Relaxed point defects in Sc8SnGa3Ag4 (Pm-3m)

Each is one defect in a periodic cell, named by the atoms that it adds and removes. Nearby atoms may have rearranged, and its site needn't be the most stable one. Unless it was free, the lattice is the bulk crystal's, which may come from another functional.

One Ga vacancy (Ag12Ga8Sc24Sn3), relaxed in PBEsol:
47
Lattice="6.7603 0 -6.7603 0 -6.7603 6.7603 -13.5205 -13.5205 6.7603" pbc="T T T"
Sc 5.042 -1.731 -5.038
Ag 3.38 -3.38 -3.38
Sc -1.683 -8.509 -1.749
Sc 1.719 -5.029 -1.723
Sc 5.042 -5.038 -1.731
Sc 1.711 -1.737 -1.737
Ga -3.38 -10.14 0
Sn 0.001 -6.753 0.007
Ag 3.38 -6.76 0
Ag 0 -3.38 0
Ag -0.001 -10.14 0.057
Sc -5.077 -11.772 1.749
Sc -1.741 -11.809 1.712
Sc -1.736 -8.473 1.718
Sc 1.719 -8.483 1.731
Sc -1.711 -5.023 1.737
Sc 1.722 -5.029 1.731
Sc -5.079 -8.516 1.756
Ga -6.742 -16.871 3.41
Ag -6.76 -13.578 3.38
Ga -10.133 -13.515 3.379
Ga -3.38 -13.521 3.38
Ag -0.001 -13.463 3.38
Ga -0.018 -10.17 3.35
Ag -3.363 -10.142 3.379
Ga -3.388 -6.765 3.381
Ag 0 -6.76 3.38
Sc -8.494 -15.236 5.045
Sc -5.019 -15.232 5.049
Sc -8.442 -11.764 5.004
Sc -5.079 -11.764 5.004
Sc -1.736 -11.803 5.048
Sc -5.071 -8.506 5.015
Sc -1.722 -8.491 5.029
Ag -6.76 -16.901 6.703
Ga -10.133 -16.902 6.765
Ag -10.129 -13.515 6.766
Sn -6.76 -13.521 6.76
Ag -3.391 -13.527 6.754
Ga -3.388 -10.139 6.755
Sn -0.001 -6.767 6.753
Sc -8.45 -18.535 8.506
Sc -8.442 -15.277 8.516
Sc -11.784 -15.238 8.473
Sc -5.026 -11.805 8.475
Ag -10.158 -16.899 10.142
Sc -11.784 -18.568 11.803
